Relaxed surfaces of Mn7Nb3W3 (R3m)

Miller indices refer to the conventional cell with roughly a = 4.9 Å, c = 26.7 Å. A slab's termination, or an adsorbate's site, needn't be the most stable one. Unless it was free, the lattice is the bulk crystal's, which may come from another functional.

A (0001) slab (28 Mn, 12 Nb and 12 W atoms), relaxed in r2SCAN with the first 24 atoms held:
52
Lattice="4.9789 0 0 0 8.4659 0 0 0 31.1873" pbc="T T F"
Nb 2.489 1.407 12.323
Nb 0 5.64 12.323
W 2.489 4.227 12.51
W 0 8.46 12.51
W 0 2.864 13.643
W 2.489 7.097 13.643
Mn 1.244 0.73 14.817
Mn 3.734 0.73 14.817
Mn 1.245 4.963 14.817
Mn 3.734 4.963 14.817
Mn 2.489 2.76 14.85
Mn 0 6.993 14.85
Nb 0 2.885 16.337
Nb 2.489 7.118 16.337
Mn 2.489 4.231 16.886
Mn 0 8.464 16.886
Nb 2.489 1.335 17.417
Nb 0 5.568 17.417
Mn 0 1.471 18.93
Mn 1.237 3.482 18.936
Mn 3.742 3.482 18.936
Mn 2.489 5.704 18.93
Mn 1.252 7.715 18.936
Mn 3.727 7.715 18.936
Nb 0 0.157 7.671
Nb 2.489 4.39 7.671
Mn 2.489 1.583 7.826
Mn 0 5.816 7.826
Nb 0 2.832 8.502
Nb 2.489 7.065 8.502
Mn 1.234 0.675 9.97
Mn 3.744 0.675 9.97
Mn 1.255 4.908 9.97
Mn 3.724 4.908 9.97
Mn 2.489 2.871 10.055
Mn 0 7.104 10.055
W 0 2.771 11.157
W 2.489 7.004 11.157
W 2.489 1.361 20.11
W 0 5.594 20.11
Nb 2.489 4.211 21.239
Nb 0 8.444 21.239
W 0 2.812 21.408
W 2.489 7.045 21.408
W 2.489 1.444 22.609
W 0 5.677 22.609
Mn 0 1.388 23.717
Mn 1.217 3.54 23.7
Mn 3.762 3.54 23.7
Mn 2.489 5.621 23.717
Mn 1.272 7.773 23.7
Mn 3.707 7.773 23.7

A (0001) slab (28 Mn, 12 Nb and 12 W atoms), relaxed in r2SCAN with the first 24 atoms held:
52
Lattice="4.9789 0 0 0 8.4659 0 0 0 31.1619" pbc="T T F"
Mn 1.244 0.73 12.225
Mn 3.734 0.73 12.225
Mn 1.245 4.963 12.225
Mn 3.734 4.963 12.225
Mn 2.489 2.76 12.258
Mn 0 6.993 12.258
Nb 0 2.885 13.745
Nb 2.489 7.118 13.745
Mn 2.489 4.231 14.293
Mn 0 8.464 14.293
Nb 2.489 1.335 14.825
Nb 0 5.568 14.825
Mn 0 1.471 16.337
Mn 1.237 3.482 16.344
Mn 3.742 3.482 16.344
Mn 2.489 5.704 16.337
Mn 1.252 7.715 16.344
Mn 3.727 7.715 16.344
W 2.489 1.346 17.519
W 0 5.579 17.519
Nb 2.489 4.227 18.678
Nb 0 8.46 18.678
W 0 2.813 18.865
W 2.489 7.046 18.865
Mn 1.269 0.656 7.454
Mn 3.71 0.656 7.454
Mn 2.489 2.823 7.48
Mn 1.221 4.889 7.454
Mn 3.758 4.889 7.454
Mn 0 7.056 7.48
W 0 2.734 8.552
W 2.489 6.967 8.552
Nb 2.489 1.395 9.779
Nb 0 5.628 9.779
W 0 0.006 9.951
W 2.489 4.239 9.951
W 0 2.849 11.053
W 2.489 7.082 11.053
W 2.489 1.451 19.999
W 0 5.684 19.999
Mn 1.245 3.548 21.138
Mn 3.734 3.548 21.138
Mn 1.245 7.781 21.138
Mn 3.734 7.781 21.138
Mn 0 1.35 21.251
Mn 2.489 5.582 21.251
Nb 2.489 1.592 22.688
Nb 0 5.825 22.688
Mn 0 3.007 23.352
Mn 2.489 7.24 23.352
Nb 0 0.09 23.544
Nb 2.489 4.323 23.544

A (01-12) slab (42 Mn, 18 Nb and 18 W atoms), relaxed in r2SCAN with the first 26 atoms held:
78
Lattice="9.3941 0 0 -0.0456 9.8213 0 0 0 25.6247" pbc="T T F"
Mn 3.711 1.368 11.514
W 1.295 2.623 11.478
Mn 3.744 3.899 11.482
Mn 3.689 6.279 11.514
W 1.272 7.533 11.478
Mn 3.722 8.809 11.482
Nb 6.426 0.229 11.576
Nb 6.404 5.139 11.576
Mn 7.859 2.66 12.048
Mn 7.836 7.571 12.048
W 8.991 0.231 12.403
W 8.968 5.141 12.403
Mn 5.462 2.639 12.813
Mn 5.439 7.549 12.813
W 1.942 0.152 13.209
W 1.919 5.062 13.209
Mn 3.052 2.627 13.558
Mn 3.029 7.538 13.558
Nb 4.505 0.145 14.04
Nb 4.482 5.056 14.04
Mn 7.187 1.377 14.147
Nb 0.245 2.661 14.147
Mn 7.195 3.927 14.104
Mn 7.164 6.287 14.147
Nb 0.222 7.572 14.147
Mn 7.173 8.837 14.104
Mn 5.029 1.389 7.287
Mn 4.999 3.729 7.333
Mn 5.007 6.299 7.287
Mn 4.977 8.64 7.333
Nb 7.774 2.598 7.647
Nb 7.751 7.509 7.647
W 2.612 0.11 7.816
Mn 9.253 0.139 7.768
W 2.589 5.021 7.816
Mn 9.23 5.049 7.768
W 0.822 2.6 8.444
W 0.799 7.511 8.444
Mn 6.785 0.111 8.674
Mn 6.762 5.022 8.674
W 3.206 2.565 9.138
W 3.184 7.476 9.138
Mn 4.383 0.136 9.461
Mn 4.36 5.047 9.461
Nb 5.813 2.557 9.921
Nb 5.791 7.468 9.921
Mn 8.482 1.397 10.002
Mn 8.459 6.308 10.002
Nb 1.523 0.152 10.133
Mn 8.477 3.797 10.059
Nb 1.5 5.063 10.133
Mn 8.454 8.708 10.059
W 0.002 0.224 15.528
W -0.02 5.135 15.528
Mn 2.439 1.481 15.566
Mn 2.409 3.904 15.601
Mn 2.416 6.392 15.566
Mn 2.386 8.815 15.601
Nb 5.093 2.723 15.693
Nb 5.07 7.633 15.693
Mn 6.555 0.251 16.163
Mn 6.532 5.162 16.163
W 7.707 2.737 16.462
W 7.684 7.648 16.462
Mn 4.166 0.247 16.943
Mn 4.144 5.158 16.943
W 0.694 2.699 17.155
W 0.671 7.609 17.155
Mn 1.724 0.241 17.788
Mn 1.701 5.152 17.788
Nb 8.435 0.291 17.982
Nb 3.143 2.679 17.954
Nb 8.412 5.202 17.982
Nb 3.121 7.59 17.954
Mn 5.895 1.569 18.275
Mn 5.888 3.891 18.314
Mn 5.872 6.48 18.275
Mn 5.866 8.802 18.314

A (10-11) slab (28 Mn, 12 Nb and 12 W atoms, net moment 3.4 μB), relaxed in r2SCAN with the first 24 atoms held:
52
Lattice="4.9789 0 0 -2.4894 9.0583 0 0 0 30.7814" pbc="T T F"
Mn 2.489 8.587 11.942
W 0 7.4 12.003
W 0 4.968 12.493
Mn 2.489 3.759 12.578
Nb 0 2.31 12.934
W 2.489 6.3 13.662
Mn -1.252 8.894 13.929
Mn 1.252 8.894 13.929
Mn 2.489 1.978 14.349
Mn 1.245 4.136 14.749
Mn 3.734 4.136 14.749
Nb 0 6.705 15.029
Nb 0 1.662 15.752
Mn 2.489 0.189 16.123
W 2.489 8.061 16.184
W 2.489 5.629 16.674
Mn 0 4.42 16.759
Nb 2.489 2.97 17.115
W 0 6.96 17.843
Mn 1.252 0.497 18.11
Mn 3.727 0.497 18.11
Mn 0 2.639 18.53
Mn -1.244 4.796 18.93
Mn 1.244 4.796 18.93
Mn 0 7.828 7.532
Nb 0 0.255 7.556
Mn 0 3.09 8.145
W 2.489 6.789 8.12
W 2.489 4.335 8.559
Nb 2.489 1.565 8.713
W 0 5.699 9.421
Mn -1.224 8.262 9.769
Mn 1.224 8.262 9.769
Mn 0 1.33 10.153
Mn 1.229 3.47 10.526
Mn 3.75 3.47 10.526
Nb 2.489 6.065 10.907
Nb 2.489 1.014 11.573
Nb 2.489 7.349 19.176
Nb 2.489 2.363 19.98
Mn 0 0.869 20.314
W 0 8.745 20.317
W 0 6.272 20.8
Mn 2.489 5.093 20.986
Nb 0 3.655 21.357
W 2.489 7.64 21.872
Mn 1.237 1.148 22.346
Mn 3.741 1.148 22.346
Mn 2.489 3.323 22.806
Nb 0 7.982 23.111
Mn -1.234 5.594 23.196
Mn 1.234 5.594 23.196

A (10-14) slab (42 Mn, 18 Nb and 18 W atoms), relaxed in r2SCAN with the first 26 atoms held:
78
Lattice="9.8214 0 0 -5.0043 10.62 0 0 0 25.063" pbc="T T F"
Nb -2.586 10.281 11.006
Nb 2.325 10.281 11.006
Mn -2.476 7.348 11.244
Mn 2.435 7.348 11.244
W 2.431 4.625 11.268
W 7.342 4.625 11.268
W -0.005 6.363 11.884
W 4.905 6.363 11.884
Mn 3.635 2.109 12.014
Mn 8.546 2.109 12.014
Mn 1.274 2.129 12.057
Mn 6.185 2.129 12.057
Mn 0.004 0.005 12.529
Mn 4.915 0.005 12.529
Mn -1.357 8.508 12.997
Mn 3.553 8.508 12.997
Mn -3.738 8.504 13.052
Mn 1.173 8.504 13.052
W -0.095 4.247 13.175
W 4.815 4.247 13.175
Mn 2.381 3.258 13.811
Mn 7.291 3.258 13.811
Nb -2.523 6.01 13.781
Nb 2.388 6.01 13.781
Nb 2.493 0.331 14.057
Nb 7.404 0.331 14.057
Mn 0.062 4.824 7.501
Mn 4.973 4.824 7.501
Nb -0.081 7.59 7.825
Nb 4.829 7.59 7.825
W 0.043 2.292 8.189
W 4.953 2.292 8.189
Mn -3.779 10.353 8.277
Mn -1.248 10.363 8.313
Mn 1.132 10.353 8.277
Mn 3.662 10.363 8.313
W 2.531 4.195 8.464
W 7.442 4.195 8.464
Mn -2.494 8.312 8.936
Mn 2.417 8.312 8.936
Mn -1.239 6.192 9.44
Mn 1.204 6.203 9.369
Mn 3.672 6.192 9.44
Mn 6.115 6.203 9.369
W 2.461 1.977 9.573
W 7.372 1.977 9.573
Mn -0.013 0.929 10.175
Mn 4.897 0.929 10.175
Nb -0.004 3.788 10.235
Nb 4.907 3.788 10.235
Nb -0.019 8.652 10.4
Nb 4.892 8.652 10.4
Nb -0.069 1.974 14.66
Nb 4.842 1.974 14.66
W -0.078 6.913 14.833
W 4.833 6.913 14.833
Mn -0.095 9.677 14.891
Mn 4.816 9.677 14.891
W -2.562 8.632 15.459
W 2.349 8.632 15.459
Mn 1.085 4.379 15.672
Mn 5.996 4.379 15.672
Mn -1.298 4.531 15.651
Mn 3.613 4.531 15.651
Mn 2.54 2.359 16.158
Mn 7.45 2.359 16.158
W -2.709 6.457 16.641
W 2.202 6.457 16.641
Mn 1.101 0.345 16.668
Mn 6.012 0.345 16.668
Mn 3.622 0.177 16.797
Mn 8.533 0.177 16.797
Nb -0.096 8.238 17.068
Nb 4.814 8.238 17.068
Nb 0.077 2.811 17.366
Nb 4.987 2.811 17.366
Mn -0.221 5.636 17.596
Mn 4.69 5.636 17.596

A (10-17) slab (28 Mn, 12 Nb and 12 W atoms, net moment 0.3 μB), relaxed in r2SCAN with the first 20 atoms held:
52
Lattice="4.9789 0 0 -2.4894 13.3287 0 0 0 25.9054" pbc="T T F"
W 2.489 9.798 11.062
W 0 11.569 11.137
Mn 0 2.08 11.204
Mn 2.489 5.497 11.541
Mn 0 8.911 11.886
Nb 2.489 12.742 11.947
W 2.489 1.194 11.996
Mn 1.237 3.566 12.558
Mn 3.742 3.566 12.558
Nb 0 6.132 12.832
Nb 2.489 8.005 13.073
Mn -1.244 10.566 13.341
Mn 1.244 10.566 13.341
W 0 12.936 13.903
W 0 1.378 13.978
Mn 2.489 5.217 14.045
Mn 0 8.635 14.383
Mn 2.489 12.048 14.728
Nb 2.489 2.551 14.789
W 0 4.331 14.837
Mn 1.227 4.281 7.547
Mn 3.752 4.281 7.547
Nb 2.489 1.696 7.732
Mn 0 12.052 8.167
W 0 6.9 8.334
W 2.489 8.44 8.536
Mn 0 2.45 8.773
Mn 2.489 5.864 8.908
Nb 0 9.573 9.227
W 2.489 11.337 9.183
Mn 1.243 0.381 9.633
Mn 3.736 0.381 9.633
Nb 2.489 3.051 9.992
Nb 0 4.931 10.183
Mn -1.246 7.399 10.563
Mn 1.246 7.399 10.563
Mn -1.238 6.727 15.347
Mn 1.238 6.727 15.347
Nb 2.489 9.198 15.73
Nb 0 11.072 15.923
Mn 1.239 0.406 16.27
Mn 3.74 0.406 16.27
W 2.489 4.602 16.598
W 0 2.72 16.655
Mn 0 8.219 17.036
Mn 2.489 11.68 17.16
Nb 0 5.542 17.517
W 2.489 7.182 17.545
Mn 2.489 2.17 17.743
Nb 0 12.484 18.148
Mn -1.262 9.831 18.35
Mn 1.262 9.831 18.35

A (01-15) slab (28 Mn, 12 Nb and 12 W atoms, net moment 0.2 μB), relaxed in r2SCAN with the first 18 atoms held:
52
Lattice="4.9789 0 0 -2.4894 11.3926 0 0 0 27.6893" pbc="T T F"
W 0 3.433 11.564
Mn 0 6.249 12.075
Mn 0 8.766 12.183
Mn 0 11.275 12.288
Nb 2.489 2.704 12.79
Nb 2.489 7.521 12.904
W 0 0.766 13.117
Mn 1.237 4.999 13.651
Mn 3.742 4.999 13.651
Mn -1.244 9.937 14.039
Mn 1.244 9.937 14.039
W 0 2.777 14.57
Nb 0 7.409 14.79
W 2.489 0.812 14.889
Mn 2.489 3.628 15.399
Mn 2.489 6.146 15.508
Mn 2.489 8.655 15.612
Nb 0 0.084 16.114
Mn 1.261 4.087 7.318
Mn 3.718 4.087 7.318
Nb 2.489 1.285 8.234
W 0 7.38 8.174
Mn 2.489 8.867 8.407
W 2.489 6.112 8.526
Mn 0 2.505 8.819
Mn 2.489 11.33 8.833
Nb 0 10.112 9.542
Nb 0 5.251 9.607
W 2.489 3.353 9.777
Mn -1.243 7.685 10.326
Mn 1.243 7.685 10.326
Mn 1.246 1.162 10.686
Mn 3.733 1.162 10.686
W 2.489 5.373 11.272
Nb 2.489 9.998 11.424
Nb 0 4.93 16.263
W 0 9.562 16.422
Mn 1.256 2.381 16.989
Mn 3.723 2.381 16.989
Mn -1.245 7.265 17.351
Mn 1.245 7.265 17.351
W 2.489 0.196 17.907
Nb 2.489 4.792 18.123
W 2.489 9.636 18.094
Mn 0 1.009 18.83
Mn 0 3.554 18.843
Mn 0 5.996 19.218
Nb 0 8.823 19.255
Nb 2.489 2.267 19.469
W 2.489 7.477 19.476
Mn -1.233 10.948 20.355
Mn 1.233 10.948 20.355

A (11-23) slab (42 Mn, 18 Nb and 18 W atoms, net moment 1.2 μB), relaxed in r2SCAN with the first 28 atoms held:
78
Lattice="8.4659 0 0 -1.4134 9.2872 0 0 0 28.7713" pbc="T T F"
Mn 1.353 3.993 11.788
Nb 5.712 5.426 12.187
Mn 2.825 5.955 12.334
Nb -0.071 6.466 12.476
Mn 4.298 7.924 12.882
Mn 3.557 3.628 12.978
Mn 7.79 3.628 12.979
W -0.06 9.062 13.198
Nb 4.234 0.892 13.509
W 7.053 1.072 13.559
W 1.458 2.163 13.863
Mn 2.076 7.594 14.09
Mn 6.309 7.598 14.075
Mn 5.586 3.326 14.186
Nb 1.479 4.759 14.585
Mn 7.058 5.287 14.732
Nb 4.162 5.799 14.874
Mn 0.065 7.256 15.28
Mn 3.557 2.961 15.377
Mn 7.79 2.961 15.376
W 4.173 8.395 15.597
Nb 0.001 0.225 15.907
W 2.82 0.405 15.957
W 5.691 1.496 16.261
Mn 2.076 6.931 16.474
Mn 6.309 6.927 16.488
Mn 1.353 2.659 16.585
Nb 5.712 4.092 16.983
Mn 2.724 7.34 7.421
Nb 5.686 6.759 7.64
Mn 5.771 0.097 7.938
Nb -0.209 7.807 7.868
Mn -0.497 4.921 7.966
Mn 3.328 4.941 8
W 1.348 1.079 8.612
Nb 4.198 2.191 8.797
W 7.044 2.37 9.059
Mn 2.073 8.942 9.172
Mn 6.307 8.99 9.197
W 1.432 3.397 9.279
Mn 5.597 4.634 9.251
Nb 1.424 6.103 9.761
Mn 7.08 6.597 9.957
Nb 4.204 7.113 9.979
Mn 3.587 4.315 10.534
Mn 0.058 8.597 10.524
Mn 7.754 4.335 10.566
W 5.593 0.42 10.791
Nb 0.009 1.549 11.205
W 2.873 1.713 11.19
W 5.682 2.82 11.483
Mn 2.088 8.245 11.634
Mn 6.295 8.231 11.662
Mn 2.824 4.628 17.125
Nb -0.039 5.11 17.284
Mn 4.299 6.595 17.634
Mn 3.546 2.305 17.798
Mn 7.801 2.285 17.796
W -0.061 7.715 17.97
Nb 2.816 8.9 18.248
W 5.684 9.008 18.304
W 1.45 0.831 18.674
Mn 6.353 6.229 18.904
Mn 2.066 6.251 18.947
Mn 5.599 2.03 18.981
Nb 1.51 3.435 19.402
Mn 7.109 3.939 19.574
Nb 4.177 4.498 19.569
Mn 7.801 1.548 20.245
Mn 0.077 5.97 20.212
W 4.219 7.107 20.21
Mn 3.523 1.733 20.312
W 1.338 8.453 20.45
Nb 6.992 8.143 20.647
W 5.653 0.177 20.68
Mn 2.382 5.513 21.485
Mn 6.047 5.524 21.479
Mn 1.358 1.194 21.581
